Relaxed surfaces of Si3C4Ti (P3m1)

Miller indices refer to the conventional cell with roughly a = 3.1 Å, c = 10.1 Å. A slab's termination, or an adsorbate's site, needn't be the most stable one. Unless it was free, the lattice is the bulk crystal's, which may come from another functional.

A (01-11) slab (16 C, 12 Si and 4 Ti atoms), relaxed in r2SCAN with the first 14 atoms held:
32
Lattice="3.0879 0 0 -1.544 10.5638 0 0 0 24.4316" pbc="T T F"
Si 1.544 0.686 10.404
Ti 0 3.575 10.569
C 1.544 5.49 10.99
C 0 8.18 11.207
C 0 0.286 11.43
Si 0 6.364 11.683
Si 1.544 9.026 11.907
C 0 3.147 12.524
Si 0 1.363 12.991
Ti 1.544 4.252 13.156
C 0 6.167 13.577
C 1.544 8.857 13.794
C 1.544 0.963 14.017
Si 1.544 7.041 14.27
C -0.001 1.846 7.252
Si 0 0.276 8.019
Ti 1.544 3.032 7.967
C 0.001 4.614 8.55
C 1.544 7.416 8.739
C 0 10.129 8.801
Si 1.545 5.61 8.983
Si 0 8.252 9.248
C 1.544 2.444 9.916
Si 0 9.714 14.475
C 1.544 3.884 15.279
Si 1.544 2.055 15.644
Ti 0 5.106 15.559
C 1.544 6.788 16.162
C 0 1.521 16.484
C 0 9.449 16.472
Si 0 7.602 16.829
Si 1.544 10.401 16.832

A (11-20) slab (28 C, 21 Si and 7 Ti atoms), relaxed in r2SCAN:
56
Lattice="5.3484 0 0 0 10.2198 0 0 0 23.9637" pbc="T T F"
C 2.847 1.902 7.141
C 2.662 6.976 7.338
C 4.42 9.475 7.436
Si 2.899 0.186 7.534
Ti 4.507 2.974 7.484
C 0.867 4.344 7.511
Si 2.39 5.25 7.565
Si 4.249 7.752 7.596
Ti 1.852 2.69 8.684
C 0.006 1.846 8.786
Si 1.779 7.7 8.814
Si 0.02 10.212 8.846
C 3.561 4.432 8.862
Si 0.006 5.161 8.915
C 0.005 7.035 8.894
C 1.799 9.61 8.854
Si 2.701 0.023 10.447
C 2.693 1.862 10.419
C 2.663 7.054 10.42
Si 4.447 7.705 10.446
C 4.481 9.588 10.435
Ti 4.469 2.741 10.457
C 0.86 4.523 10.477
Si 2.63 5.159 10.45
C 0.01 1.83 11.982
Ti 1.796 2.75 11.982
C 3.566 4.483 11.982
Si 5.343 5.191 11.982
C 5.338 7.069 11.982
Si 1.783 7.686 11.982
C 1.799 9.575 11.982
Si 0.012 10.211 11.982
Si 2.701 0.023 13.516
C 2.693 1.862 13.544
Ti 4.469 2.741 13.507
C 0.86 4.523 13.486
Si 2.63 5.159 13.513
C 2.663 7.054 13.544
Si 4.447 7.705 13.517
C 4.481 9.588 13.529
Si 0.006 5.161 15.049
C 3.561 4.432 15.102
C 0.005 7.035 15.07
Si 1.779 7.7 15.149
C 1.799 9.61 15.11
Si 0.02 10.212 15.118
C 0.006 1.846 15.177
Ti 1.852 2.69 15.28
Si 2.899 0.186 16.43
Si 2.39 5.25 16.398
Si 4.249 7.752 16.368
Ti 4.507 2.974 16.48
C 0.867 4.344 16.453
C 4.42 9.475 16.528
C 2.662 6.976 16.625
C 2.847 1.902 16.823

A (01-12) slab (20 C, 15 Si and 5 Ti atoms), relaxed in r2SCAN with the first 16 atoms held:
40
Lattice="3.0879 0 0 0 11.5347 0 0 0 27.3745" pbc="T T F"
C 0 1.088 11.664
C 1.544 9.972 12.046
C 0 4.122 12.089
C 0 7.302 12.437
Ti 1.544 5.341 12.457
Si 0 10.953 12.538
Si 0 2.488 12.944
Si 1.544 8.308 12.916
C 1.544 2.328 14.034
C 0 11.212 14.415
C 1.544 5.362 14.458
Ti 0 6.581 14.826
C 1.544 8.542 14.806
Si 1.544 0.658 14.908
Si 1.544 3.728 15.313
Si 0 9.548 15.286
C 0 1.411 7.241
Ti 1.544 2.538 7.653
Si 0 0.109 8.422
C 1.544 11.265 9.34
C 1.544 2.865 9.574
C 0 8.647 9.739
Ti 0 4.264 10.125
C 1.544 5.861 10.239
Si 1.544 9.523 10.151
Si 0 6.988 10.435
Si 1.544 1.29 10.575
C 0 3.594 16.399
C 1.544 0.897 16.808
C 0 6.724 16.96
Ti 1.544 7.978 16.97
Si 0 1.905 17.235
C 0 9.748 17.153
Si 0 5.032 17.74
Si 1.544 10.701 17.706
C 1.544 4.716 18.677
C 0 2.166 19.332
Si 1.544 3.165 19.413
C 1.544 11.078 19.512
Si 0 0.367 19.712

A (11-21) slab (56 C, 42 Si and 14 Ti atoms), relaxed in r2SCAN with the first 42 atoms held:
112
Lattice="5.3484 0 0 0 20.6714 0 0 0 25.3864" pbc="T T F"
Si 0 4.659 10.764
Si 2.674 14.995 10.764
C 0 6.516 11.045
C 2.674 16.851 11.045
Si 1.783 7.149 11.14
Si 4.457 17.485 11.14
C 1.783 9.013 11.422
C 4.457 19.349 11.422
Si 0 9.653 11.519
Si 2.674 19.989 11.519
C 2.674 1.141 11.794
C 0 11.477 11.794
Ti 4.457 2.04 11.93
Ti 1.783 12.376 11.93
C 0.891 3.766 12.191
C 3.566 14.102 12.191
Si 2.674 4.428 12.291
Si 0 14.764 12.291
C 2.674 6.285 12.571
C 0 16.621 12.571
Si 4.457 6.919 12.667
Si 1.783 17.254 12.667
C 4.457 8.783 12.949
C 1.783 19.118 12.949
Si 2.674 9.422 13.045
Si 0 19.758 13.045
C 0 0.91 13.321
C 2.674 11.246 13.321
Ti 1.783 1.809 13.457
Ti 4.457 12.145 13.457
C 3.566 3.536 13.717
C 0.891 13.872 13.717
Si 0 4.198 13.817
Si 2.674 14.533 13.817
C 0 6.054 14.098
C 2.674 16.39 14.098
Si 1.783 6.688 14.194
Si 4.457 17.024 14.194
C 1.783 8.552 14.475
C 4.457 18.888 14.475
Si 0 9.192 14.572
Si 2.674 19.528 14.572
Ti 1.923 3.311 7.505
Si 5.268 5.058 7.55
C 3.54 4.306 7.744
C 1.063 14.675 7.833
C 0.003 6.81 7.989
Si 2.573 15.5 8.037
C 2.733 17.283 7.972
Si 1.56 7.615 8.306
Si 4.287 18.019 8.349
C 4.429 19.776 8.418
C 2.628 1.676 8.47
C 1.707 9.343 8.45
C 5.337 11.925 8.613
Si 0.151 10.194 8.707
Si 2.866 20.578 8.692
Ti 1.578 12.982 8.873
Ti 4.345 2.718 9.048
C 0.931 4.09 9.215
C 3.622 14.553 9.22
Si 0.011 15.204 9.181
Si 2.663 4.919 9.288
C 2.689 6.728 9.513
Si 4.473 7.356 9.521
C 0.043 17.095 9.508
Si 1.819 17.717 9.529
C 4.431 9.211 9.875
C 1.785 19.618 9.862
Si 2.669 9.885 9.951
Si 0.003 20.214 9.95
C 5.302 1.38 10.189
C 2.654 11.705 10.199
Ti 4.364 12.618 10.237
Ti 1.702 2.281 10.358
C 3.576 3.968 10.68
C 0.907 14.309 10.686
C 5.315 10.998 14.895
Ti 1.764 11.914 14.947
C 2.783 0.663 15.003
Ti 4.654 1.461 15.173
C 3.563 13.588 15.212
C 0.946 3.236 15.258
Si 2.733 3.982 15.329
Si 5.328 14.248 15.36
C 2.696 5.821 15.649
C 5.324 16.13 15.673
Si 4.465 6.477 15.804
Si 1.771 16.691 15.759
C 1.676 18.547 15.913
C 4.44 8.356 16.047
Si 2.677 9.008 16.138
Si 5.282 19.185 16.141
Ti 2.044 1.717 16.506
C 2.631 10.825 16.507
Ti 4.45 11.83 16.511
C 3.675 2.95 16.561
C 0.482 0.254 16.726
Si 5.188 3.872 16.674
C 0.878 13.223 16.65
Si 2.579 14.024 16.838
Si 1.584 6.396 17.031
Si 4.154 16.694 17.036
C 0.02 5.55 17.151
C 2.628 15.818 17.152
C 1.697 8.088 17.422
Si 0.168 9.041 17.428
C 4.205 18.442 17.438
Si 2.557 19.164 17.362
C 1.548 0.08 17.563
Ti 1.598 11.735 17.887
C 5.326 10.695 18.031

A (11-22) slab (28 C, 21 Si and 7 Ti atoms), relaxed in r2SCAN with the first 24 atoms held:
56
Lattice="5.3484 0 0 0 10.6761 0 0 0 25.7557" pbc="T T F"
C 2.674 5.415 11.043
C 0 10.664 11.016
Si 4.457 6.028 11.228
Ti 1.783 0.858 11.279
C 3.566 2.53 11.784
C 4.457 7.833 11.773
Si 0 3.171 11.977
Si 2.674 8.452 11.96
C 0 4.968 12.521
C 2.674 10.218 12.494
Si 1.783 5.582 12.706
Ti 4.457 0.412 12.757
C 0.891 2.083 13.262
C 1.783 7.386 13.251
Si 0 8.006 13.438
Si 2.674 2.724 13.455
C 2.674 4.522 13.999
C 0 9.771 13.972
Si 4.457 5.135 14.184
Ti 1.783 10.641 14.235
C 3.566 1.637 14.74
C 4.457 6.94 14.729
Si 0 2.278 14.933
Si 2.674 7.559 14.916
C 0.999 3.638 7.482
Si 2.485 4.539 7.781
C 2.693 6.274 8.048
Si 4.281 6.915 8.529
Ti 1.849 2.16 8.581
C 3.543 3.381 8.875
Si 5.302 4.006 8.914
C 4.438 8.621 8.873
Si 2.859 9.366 9.224
C 2.646 0.442 9.291
C 0.022 5.803 9.538
Si 1.79 6.469 9.669
Ti 4.382 1.388 9.962
C 0.896 2.937 10.34
C 1.774 8.272 10.268
Si 0.01 8.904 10.456
Si 2.666 3.64 10.573
C 5.328 4.07 15.526
C 2.768 9.318 15.605
Si 1.773 4.619 15.709
Ti 4.581 10.441 15.723
C 0.909 1.055 16.052
C 1.668 6.432 16.109
Si 2.629 1.831 16.428
Si 5.272 7.062 16.417
C 2.632 3.567 16.957
Si 4.151 4.463 16.97
Ti 1.878 10.166 17.141
C 0.444 8.672 17.234
C 4.187 6.135 17.591
Si 2.541 6.886 17.63
C 1.52 8.412 18.051

A (10-12) slab (60 C, 45 Si and 15 Ti atoms), relaxed in r2SCAN with the first 42 atoms held:
120
Lattice="9.2637 0 0 0 11.5347 0 0 0 26.5898" pbc="T T F"
Si 0 9.063 11.234
Si 3.088 9.063 11.234
Si 6.176 9.063 11.234
Si 1.544 3.348 11.261
Si 4.632 3.348 11.261
Si 7.72 3.348 11.261
C 1.544 8.076 11.723
C 4.632 8.076 11.723
C 7.72 8.076 11.723
C 1.544 5.012 12.132
C 4.632 5.012 12.132
C 7.72 5.012 12.132
C 0 10.697 12.089
C 3.088 10.697 12.089
C 6.176 10.697 12.089
C 1.544 1.928 12.53
C 4.632 1.928 12.53
C 7.72 1.928 12.53
Si 0 5.166 13.219
Si 3.088 5.166 13.219
Si 6.176 5.166 13.219
Ti 1.544 11.089 13.3
Ti 4.632 11.089 13.3
Ti 7.72 11.089 13.3
Si 0 2.108 13.63
Si 3.088 2.108 13.63
Si 6.176 2.108 13.63
Si 1.544 7.823 13.603
Si 4.632 7.823 13.603
Si 7.72 7.823 13.603
C 0 6.836 14.093
C 3.088 6.836 14.093
C 6.176 6.836 14.093
C 0 3.772 14.501
C 3.088 3.772 14.501
C 6.176 3.772 14.501
C 1.544 9.457 14.458
C 4.632 9.457 14.458
C 7.72 9.457 14.458
C 0 0.688 14.9
C 3.088 0.688 14.9
C 6.176 0.688 14.9
C 1.672 8.28 7.718
C 1.554 4.243 7.832
C 7.713 4.26 7.842
C 4.635 4.224 7.879
Si 5.958 7.624 8.344
Si 0.007 4.819 8.47
Si 0.134 7.716 8.468
Si 3.29 7.734 8.478
Si 3.079 4.728 8.607
Si 6.183 4.73 8.62
Si 1.546 9.926 8.721
Ti 1.364 2.509 8.77
Ti 7.935 2.551 8.79
C 0.004 0.839 8.858
Ti 4.6 2.544 8.874
C 1.33 0.292 9.098
Si 7.681 10.241 9.182
Si 4.664 10.381 9.234
C 7.891 0.466 9.261
C 6.143 9.324 9.293
C 9.166 9.307 9.4
C 3.186 9.403 9.433
C 4.667 0.556 9.487
C 0.007 6.266 9.674
C 3.095 6.26 9.71
C 6.153 6.258 9.723
C 3.084 3.04 10.207
C 6.175 3.056 10.195
C -0.001 3.079 10.322
Ti 2.942 0.73 10.695
Ti 6.27 0.837 10.766
Si 1.551 6.397 10.794
Si 4.633 6.388 10.818
Si 7.71 6.401 10.782
Ti 0.029 0.92 10.967
Si 1.556 3.926 15.638
Si 4.629 3.934 15.554
Si 7.713 3.9 15.596
Ti 0.009 9.918 15.635
Ti 3.109 9.954 15.643
Ti 6.138 9.849 15.668
Si 7.696 0.842 16.007
Si 1.561 0.854 16.001
Si 4.637 0.853 15.956
Si 0.016 6.608 16.011
Si 3.069 6.603 15.977
Si 6.184 6.616 16.018
C 1.545 5.626 16.497
C 7.732 5.624 16.466
C 4.627 5.655 16.474
C 4.64 2.532 16.772
C 3.058 8.292 16.756
C 1.587 2.461 16.917
C 7.687 2.462 16.937
C 6.2 8.194 17.038
C 9.244 8.224 17.002
C 4.627 10.812 17.045
C 1.574 10.979 17.252
C 7.672 10.956 17.259
Si 0.028 2.575 17.976
Si 3.175 2.637 17.996
Si 6.079 2.628 18.018
Ti 4.499 8.792 18.009
Ti 1.589 8.866 17.982
Ti 7.722 8.996 18.012
Si 4.619 4.936 18.199
Si 7.742 4.865 18.163
Si 3.18 11.032 18.33
Si 1.597 5.174 18.386
Si 6.03 10.993 18.394
Si 0.014 11.307 18.438
C 0.042 4.252 18.699
C 3.105 4.257 18.74
C 6.178 4.303 18.728
C 3.94 1.138 18.925
C 5.309 1.135 18.937
C 2.077 6.798 19.24
C 3.018 7.626 19.26
